Relaxed structures: Fm-3m RbCl(100) on Pm-3m CsPbF3(100)

1 cell of RbCl(100) on 1 of CsPbF3(100), with [01-1] along [010]; the film is strained by +3.6% and +3.6% in the plane and −0.8% along its normal. The learned potential PET-MAD placed the film on the substrate, for up to three pairs of terminations. DFT then relaxed up to 6 Å on each side of the interface, with the rest of the substrate held and the rest of the film rigid, and the same atoms of each slab alone.

The interface (6 Cl, 4 Cs, 12 F, 4 Pb and 6 Rb atoms), relaxed in r2SCAN+rVV10:
32
Lattice="4.8015 0 0 0 4.8015 0 0 0 50.4" pbc="T T F"
Pb 2.391 2.399 7.299
F 2.389 0.003 7.708
F 4.801 2.4 7.709
F 2.397 2.399 9.507
Cs 4.796 4.801 9.647
F 2.401 0 11.997
F 0 2.401 11.997
Pb 2.401 2.401 11.997
Cs 0 0 14.398
F 2.401 2.401 14.398
F 2.401 0 16.799
F 0 2.401 16.799
Pb 2.401 2.401 16.799
Cs 0 0 19.2
F 2.401 2.401 19.2
F 2.397 0.181 21.284
F 0.006 2.267 21.44
Pb 2.404 2.442 21.579
Cs 0.004 0.017 23.546
F 2.404 1.84 23.963
Rb 2.419 2.08 26.741
Cl 0.018 4.466 26.851
Cl 2.439 2.058 30.051
Rb 0.039 4.459 30.079
Rb 2.44 2.05 33.321
Cl 0.039 4.451 33.321
Cl 2.44 2.05 36.572
Rb 0.039 4.451 36.572
Rb 2.451 2.059 39.833
Cl 0.032 4.45 39.838
Cl 2.438 2.049 43.074
Rb 0.038 4.451 43.069

The strained slab of Fm-3m RbCl(100) alone (6 Cl and 6 Rb atoms), relaxed in r2SCAN+rVV10:
12
Lattice="4.8015 0 0 0 4.8015 0 0 0 30.24" pbc="T T F"
Rb 2.429 2.062 7.005
Cl 0.028 4.466 6.989
Cl 2.438 2.06 10.228
Rb 0.043 4.458 10.232
Rb 2.441 2.044 13.498
Cl 0.041 4.445 13.498
Cl 2.441 2.044 16.749
Rb 0.041 4.445 16.749
Rb 2.453 2.053 20.01
Cl 0.033 4.444 20.015
Rb 0.04 4.445 23.245
Cl 2.439 2.042 23.251

The interface (6 Cl, 4 Cs, 12 F, 4 Pb and 6 Rb atoms), relaxed in r2SCAN+rVV10:
32
Lattice="4.8015 0 0 0 4.8015 0 0 0 50.4" pbc="T T F"
F 2.376 2.401 7.248
Cs 0.022 0.003 7.412
F 2.346 0.023 9.439
F 0.057 2.371 9.434
Pb 2.434 2.416 9.548
Cs 0 0 12.088
F 2.401 2.401 12.088
F 2.401 0 14.489
F 0 2.401 14.489
Pb 2.401 2.401 14.489
Cs 0 0 16.89
F 2.401 2.401 16.89
F 2.401 0 19.29
F 0 2.401 19.29
Pb 2.401 2.401 19.29
Cs 4.783 0.006 21.641
F 2.398 2.38 21.753
F 0.092 2.403 23.498
F 2.39 4.794 23.792
Pb 2.321 2.394 23.995
Rb 3.52 4.778 26.79
Cl 1.051 2.376 26.959
Rb 1.059 2.347 30.148
Cl 3.459 4.752 30.094
Cl 1.055 2.354 33.379
Rb 3.456 4.755 33.379
Rb 1.055 2.354 36.63
Cl 3.456 4.755 36.63
Cl 1.048 2.353 39.896
Rb 3.467 4.764 39.891
Rb 1.054 2.355 43.126
Cl 3.454 4.754 43.132
